Relaxed structures from a DFT study of AlH(CH3O) adsorbed on Al-terminated Al3Ta(110)

They can include metastable forms and reference structures, such as a clean host or a free molecule. Learned potentials proposed many of the starting structures, and made any amorphous part.

A slab (Al67CH4OTa18), relaxed in rev-vdW-DF2 with the first 48 atoms held:
91
Lattice="10.8783 0 0 -2.7196 12.8247 0 0 0 25" pbc="T T F"
Al 1.36 2.138 6
Al 4.079 2.138 6
Al 6.799 2.138 6
Al 9.518 2.138 6
Al -1.36 6.412 6
Al 1.36 6.412 6
Al 4.079 6.412 6
Al 6.799 6.412 6
Al -1.36 10.687 6
Al 1.36 10.687 6
Al 4.079 10.687 6
Al 6.799 10.687 6
Al 0 0 7.36
Ta 2.72 0 7.36
Al 5.439 0 7.36
Ta 8.159 0 7.36
Ta 0 4.275 7.36
Al 2.72 4.275 7.36
Ta 5.439 4.275 7.36
Al 8.159 4.275 7.36
Al 0 8.55 7.36
Ta 2.72 8.55 7.36
Al 5.439 8.55 7.36
Ta 8.159 8.55 7.36
Al 1.36 2.138 8.72
Al 4.079 2.138 8.72
Al 6.799 2.138 8.72
Al 9.518 2.138 8.72
Al -1.36 6.412 8.72
Al 1.36 6.412 8.72
Al 4.079 6.412 8.72
Al 6.799 6.412 8.72
Al -1.36 10.687 8.72
Al 1.36 10.687 8.72
Al 4.079 10.687 8.72
Al 6.799 10.687 8.72
Ta 0 0 10.079
Al 2.72 0 10.079
Ta 5.439 0 10.079
Al 8.159 0 10.079
Al 0 4.275 10.079
Ta 2.72 4.275 10.079
Al 5.439 4.275 10.079
Ta 8.159 4.275 10.079
Ta 0 8.55 10.079
Al 2.72 8.55 10.079
Ta 5.439 8.55 10.079
Al 8.159 8.55 10.079
Al 1.358 2.138 11.416
Al 4.075 2.142 11.414
Al 6.797 2.142 11.399
Al 9.515 2.133 11.421
Al -1.356 6.412 11.414
Al 1.36 6.407 11.411
Al 4.079 6.41 11.413
Al 6.797 6.415 11.417
Al -1.363 10.684 11.398
Al 1.358 10.687 11.41
Al 4.083 10.69 11.387
Al 6.798 10.685 11.432
Ta 2.713 0.002 12.782
Ta -0.001 4.277 12.786
Ta 5.434 4.281 12.785
Ta 2.723 8.543 12.785
Ta 8.169 8.559 12.791
Ta 5.421 12.812 12.813
Al 5.41 0.018 12.97
Al 2.716 4.276 13.012
Al 8.158 4.289 13.02
Al 0.01 8.537 12.995
Al 5.45 8.563 13.021
Al 8.159 12.798 12.974
Al 6.77 2.177 14.023
Al -1.313 10.666 14.013
Al 4.022 10.665 13.984
Al 1.356 2.132 14.061
Al 4.063 2.143 14.057
Al 9.535 2.17 14.063
Al -1.361 6.42 14.054
Al 1.358 6.409 14.052
Al 4.083 6.415 14.053
Al 6.802 6.422 14.058
Al 1.353 10.687 14.051
Al 6.875 10.635 14.156
Al 5.496 12.703 15.495
O 6.597 11.27 15.921
H 7.66 0.408 16.901
C 7.262 10.91 17.144
H 8.313 11.237 17.111
H 7.225 9.819 17.272
H 6.751 11.401 17.984

A slab (Al67CH4OTa18), relaxed in rev-vdW-DF2 with the first 48 atoms held:
91
Lattice="10.8783 0 0 -2.7196 12.8247 0 0 0 25" pbc="T T F"
Al 1.36 2.138 6
Al 4.079 2.138 6
Al 6.799 2.138 6
Al 9.518 2.138 6
Al -1.36 6.412 6
Al 1.36 6.412 6
Al 4.079 6.412 6
Al 6.799 6.412 6
Al -1.36 10.687 6
Al 1.36 10.687 6
Al 4.079 10.687 6
Al 6.799 10.687 6
Al 0 0 7.36
Ta 2.72 0 7.36
Al 5.439 0 7.36
Ta 8.159 0 7.36
Ta 0 4.275 7.36
Al 2.72 4.275 7.36
Ta 5.439 4.275 7.36
Al 8.159 4.275 7.36
Al 0 8.55 7.36
Ta 2.72 8.55 7.36
Al 5.439 8.55 7.36
Ta 8.159 8.55 7.36
Al 1.36 2.138 8.72
Al 4.079 2.138 8.72
Al 6.799 2.138 8.72
Al 9.518 2.138 8.72
Al -1.36 6.412 8.72
Al 1.36 6.412 8.72
Al 4.079 6.412 8.72
Al 6.799 6.412 8.72
Al -1.36 10.687 8.72
Al 1.36 10.687 8.72
Al 4.079 10.687 8.72
Al 6.799 10.687 8.72
Ta 0 0 10.079
Al 2.72 0 10.079
Ta 5.439 0 10.079
Al 8.159 0 10.079
Al 0 4.275 10.079
Ta 2.72 4.275 10.079
Al 5.439 4.275 10.079
Ta 8.159 4.275 10.079
Ta 0 8.55 10.079
Al 2.72 8.55 10.079
Ta 5.439 8.55 10.079
Al 8.159 8.55 10.079
Al 1.357 2.141 11.398
Al 4.078 2.138 11.41
Al 6.801 2.135 11.387
Al 9.516 2.14 11.432
Al -1.36 6.413 11.417
Al 1.36 6.414 11.412
Al 4.079 6.414 11.411
Al 6.801 6.414 11.417
Al -1.363 10.686 11.416
Al 1.354 10.682 11.413
Al 4.078 10.683 11.399
Al 6.797 10.692 11.422
Ta 8.141 0.014 12.812
Ta 0.01 4.269 12.793
Ta 5.441 4.278 12.782
Ta 2.714 8.542 12.785
Ta 8.158 8.55 12.787
Ta -0.008 12.821 12.782
Al -0.001 0.029 12.973
Al 2.731 4.286 12.995
Al 8.167 4.263 13.021
Al -0.006 8.547 13.015
Al 5.438 8.539 13.018
Al 2.69 12.806 12.971
Al 1.406 2.159 14.014
Al 6.739 2.158 13.984
Al 1.355 6.405 14.05
Al 4.048 10.647 14.023
Al 4.071 2.137 14.052
Al 4.081 6.413 14.053
Al 6.803 6.411 14.057
Al 9.518 6.406 14.058
Al -1.362 10.693 14.06
Al 1.344 10.681 14.057
Al 6.812 10.658 14.065
Al 9.594 2.192 14.155
Al 8.21 0.128 15.495
O 9.31 1.562 15.92
H 4.929 12.427 16.901
H 0.12 1.674 17.143
C 9.934 1.958 17.154
H 9.85 3.048 17.272
H 9.426 1.453 17.987

A slab (Al67CH4OTa18), relaxed in rev-vdW-DF2 with the first 48 atoms held:
91
Lattice="10.8783 0 0 -2.7196 12.8247 0 0 0 25" pbc="T T F"
Al 1.36 2.138 6
Al 4.079 2.138 6
Al 6.799 2.138 6
Al 9.518 2.138 6
Al -1.36 6.412 6
Al 1.36 6.412 6
Al 4.079 6.412 6
Al 6.799 6.412 6
Al -1.36 10.687 6
Al 1.36 10.687 6
Al 4.079 10.687 6
Al 6.799 10.687 6
Al 0 0 7.36
Ta 2.72 0 7.36
Al 5.439 0 7.36
Ta 8.159 0 7.36
Ta 0 4.275 7.36
Al 2.72 4.275 7.36
Ta 5.439 4.275 7.36
Al 8.159 4.275 7.36
Al 0 8.55 7.36
Ta 2.72 8.55 7.36
Al 5.439 8.55 7.36
Ta 8.159 8.55 7.36
Al 1.36 2.138 8.72
Al 4.079 2.138 8.72
Al 6.799 2.138 8.72
Al 9.518 2.138 8.72
Al -1.36 6.412 8.72
Al 1.36 6.412 8.72
Al 4.079 6.412 8.72
Al 6.799 6.412 8.72
Al -1.36 10.687 8.72
Al 1.36 10.687 8.72
Al 4.079 10.687 8.72
Al 6.799 10.687 8.72
Ta 0 0 10.079
Al 2.72 0 10.079
Ta 5.439 0 10.079
Al 8.159 0 10.079
Al 0 4.275 10.079
Ta 2.72 4.275 10.079
Al 5.439 4.275 10.079
Ta 8.159 4.275 10.079
Ta 0 8.55 10.079
Al 2.72 8.55 10.079
Ta 5.439 8.55 10.079
Al 8.159 8.55 10.079
Al 1.358 2.137 11.41
Al 4.082 2.14 11.387
Al 6.798 2.135 11.431
Al 9.515 2.134 11.398
Al 1.355 6.417 11.414
Al 4.077 6.417 11.399
Al 6.796 6.408 11.421
Al 9.517 6.413 11.416
Al -1.359 10.682 11.411
Al 1.36 10.684 11.413
Al 4.078 10.69 11.417
Al 6.802 10.686 11.414
Ta 8.169 0.009 12.791
Ta -0.007 4.277 12.782
Ta 5.421 4.262 12.814
Ta 2.714 8.556 12.785
Ta 8.158 8.552 12.786
Ta 0.003 12.818 12.785
Al 5.45 0.013 13.021
Al 8.158 4.247 12.975
Al 2.69 4.293 12.97
Al -0.004 8.55 13.012
Al 5.438 8.564 13.02
Al -2.71 12.812 12.995
Al 4.021 2.115 13.983
Al 9.565 2.116 14.013
Al 4.05 6.451 14.023
Al 1.352 2.137 14.051
Al 1.343 6.418 14.057
Al 6.815 6.444 14.063
Al 9.515 6.407 14.061
Al -1.362 10.684 14.052
Al 1.363 10.69 14.053
Al 4.082 10.696 14.058
Al 6.797 10.694 14.054
Al 6.874 2.085 14.155
Al 5.492 4.149 15.496
O 6.59 2.713 15.921
H 4.936 4.679 16.902
C 7.247 2.344 17.146
H 8.293 2.69 17.13
H 7.228 1.25 17.255
H 6.718 2.811 17.988

A slab (Al67CH4OTa18), relaxed in rev-vdW-DF2 with the first 48 atoms held:
91
Lattice="10.8783 0 0 -2.7196 12.8247 0 0 0 25" pbc="T T F"
Al 1.36 2.138 6
Al 4.079 2.138 6
Al 6.799 2.138 6
Al 9.518 2.138 6
Al -1.36 6.412 6
Al 1.36 6.412 6
Al 4.079 6.412 6
Al 6.799 6.412 6
Al -1.36 10.687 6
Al 1.36 10.687 6
Al 4.079 10.687 6
Al 6.799 10.687 6
Al 0 0 7.36
Ta 2.72 0 7.36
Al 5.439 0 7.36
Ta 8.159 0 7.36
Ta 0 4.275 7.36
Al 2.72 4.275 7.36
Ta 5.439 4.275 7.36
Al 8.159 4.275 7.36
Al 0 8.55 7.36
Ta 2.72 8.55 7.36
Al 5.439 8.55 7.36
Ta 8.159 8.55 7.36
Al 1.36 2.138 8.72
Al 4.079 2.138 8.72
Al 6.799 2.138 8.72
Al 9.518 2.138 8.72
Al -1.36 6.412 8.72
Al 1.36 6.412 8.72
Al 4.079 6.412 8.72
Al 6.799 6.412 8.72
Al -1.36 10.687 8.72
Al 1.36 10.687 8.72
Al 4.079 10.687 8.72
Al 6.799 10.687 8.72
Ta 0 0 10.079
Al 2.72 0 10.079
Ta 5.439 0 10.079
Al 8.159 0 10.079
Al 0 4.275 10.079
Ta 2.72 4.275 10.079
Al 5.439 4.275 10.079
Ta 8.159 4.275 10.079
Ta 0 8.55 10.079
Al 2.72 8.55 10.079
Ta 5.439 8.55 10.079
Al 8.159 8.55 10.079
Al 1.358 2.14 11.387
Al 4.08 2.137 11.411
Al 6.802 2.134 11.397
Al 9.521 2.135 11.432
Al -1.358 6.407 11.422
Al 1.361 6.417 11.399
Al 4.085 6.417 11.413
Al 6.802 6.414 11.416
Al -1.362 10.685 11.417
Al 1.36 10.685 11.411
Al 4.079 10.686 11.412
Al 6.799 10.687 11.417
Ta 8.148 0.006 12.793
Ta 0.017 4.261 12.812
Ta 5.447 4.279 12.782
Ta 8.159 8.55 12.787
Ta 2.725 8.558 12.785
Ta -0.003 12.822 12.782
Al 10.869 0.012 13.021
Al 8.159 4.247 12.972
Al 2.749 4.293 12.971
Al 0 8.561 13.018
Al 5.444 8.553 13.015
Al 2.708 12.813 12.995
Al 1.418 2.117 13.986
Al 6.752 2.116 14.013
Al 1.391 6.452 14.023
Al 4.084 10.695 14.05
Al 4.087 2.138 14.052
Al 4.095 6.419 14.057
Al 6.8 6.406 14.061
Al 9.505 6.442 14.065
Al -1.364 10.689 14.057
Al 1.358 10.687 14.053
Al 6.8 10.694 14.058
Al 9.442 2.084 14.155
Al -0.054 4.149 15.495
O 9.719 2.719 15.92
H 0.506 4.676 16.901
C 9.056 2.355 17.144
H 8.008 2.693 17.119
H 9.082 1.262 17.261
H 9.577 2.832 17.985

A slab (Al67CH4OTa18), relaxed in rev-vdW-DF2 with the first 48 atoms held:
91
Lattice="10.8783 0 0 -2.7196 12.8247 0 0 0 25" pbc="T T F"
Al 1.36 2.138 6
Al 4.079 2.138 6
Al 6.799 2.138 6
Al 9.518 2.138 6
Al -1.36 6.412 6
Al 1.36 6.412 6
Al 4.079 6.412 6
Al 6.799 6.412 6
Al -1.36 10.687 6
Al 1.36 10.687 6
Al 4.079 10.687 6
Al 6.799 10.687 6
Al 0 0 7.36
Ta 2.72 0 7.36
Al 5.439 0 7.36
Ta 8.159 0 7.36
Ta 0 4.275 7.36
Al 2.72 4.275 7.36
Ta 5.439 4.275 7.36
Al 8.159 4.275 7.36
Al 0 8.55 7.36
Ta 2.72 8.55 7.36
Al 5.439 8.55 7.36
Ta 8.159 8.55 7.36
Al 1.36 2.138 8.72
Al 4.079 2.138 8.72
Al 6.799 2.138 8.72
Al 9.518 2.138 8.72
Al -1.36 6.412 8.72
Al 1.36 6.412 8.72
Al 4.079 6.412 8.72
Al 6.799 6.412 8.72
Al -1.36 10.687 8.72
Al 1.36 10.687 8.72
Al 4.079 10.687 8.72
Al 6.799 10.687 8.72
Ta 0 0 10.079
Al 2.72 0 10.079
Ta 5.439 0 10.079
Al 8.159 0 10.079
Al 0 4.275 10.079
Ta 2.72 4.275 10.079
Al 5.439 4.275 10.079
Ta 8.159 4.275 10.079
Ta 0 8.55 10.079
Al 2.72 8.55 10.079
Ta 5.439 8.55 10.079
Al 8.159 8.55 10.079
Al 1.36 2.14 11.413
Al 4.079 2.142 11.411
Al 6.795 2.138 11.414
Al 9.52 2.135 11.417
Al -1.358 6.407 11.399
Al 1.365 6.408 11.414
Al 4.081 6.412 11.416
Al 6.802 6.417 11.421
Al -1.363 10.684 11.387
Al 1.362 10.688 11.41
Al 4.083 10.691 11.398
Al 6.8 10.69 11.432
Ta 2.717 0.007 12.785
Ta 0.005 4.269 12.785
Ta 5.44 4.273 12.786
Ta 2.726 8.548 12.782
Ta 8.177 8.563 12.814
Ta 5.429 12.816 12.791
Al 5.429 0.013 12.995
Al 2.724 4.274 13.012
Al 8.16 4.261 13.02
Al 0.03 8.532 12.97
Al 5.439 8.577 12.975
Al 8.148 12.812 13.02
Al -1.331 6.373 14.024
Al -1.301 10.71 13.983
Al 4.033 10.708 14.014
Al 1.357 2.135 14.053
Al 4.082 2.141 14.052
Al 6.801 2.131 14.054
Al 9.516 2.128 14.058
Al 1.377 6.406 14.057
Al 4.083 6.418 14.061
Al 6.783 6.38 14.063
Al 1.367 10.688 14.051
Al 6.724 10.741 14.155
Al 8.105 8.676 15.496
O 7.01 10.114 15.921
H 8.66 8.147 16.902
H 5.318 10.211 17.141
C 6.38 10.505 17.153
H 6.452 11.596 17.27
H 6.891 10.007 17.988
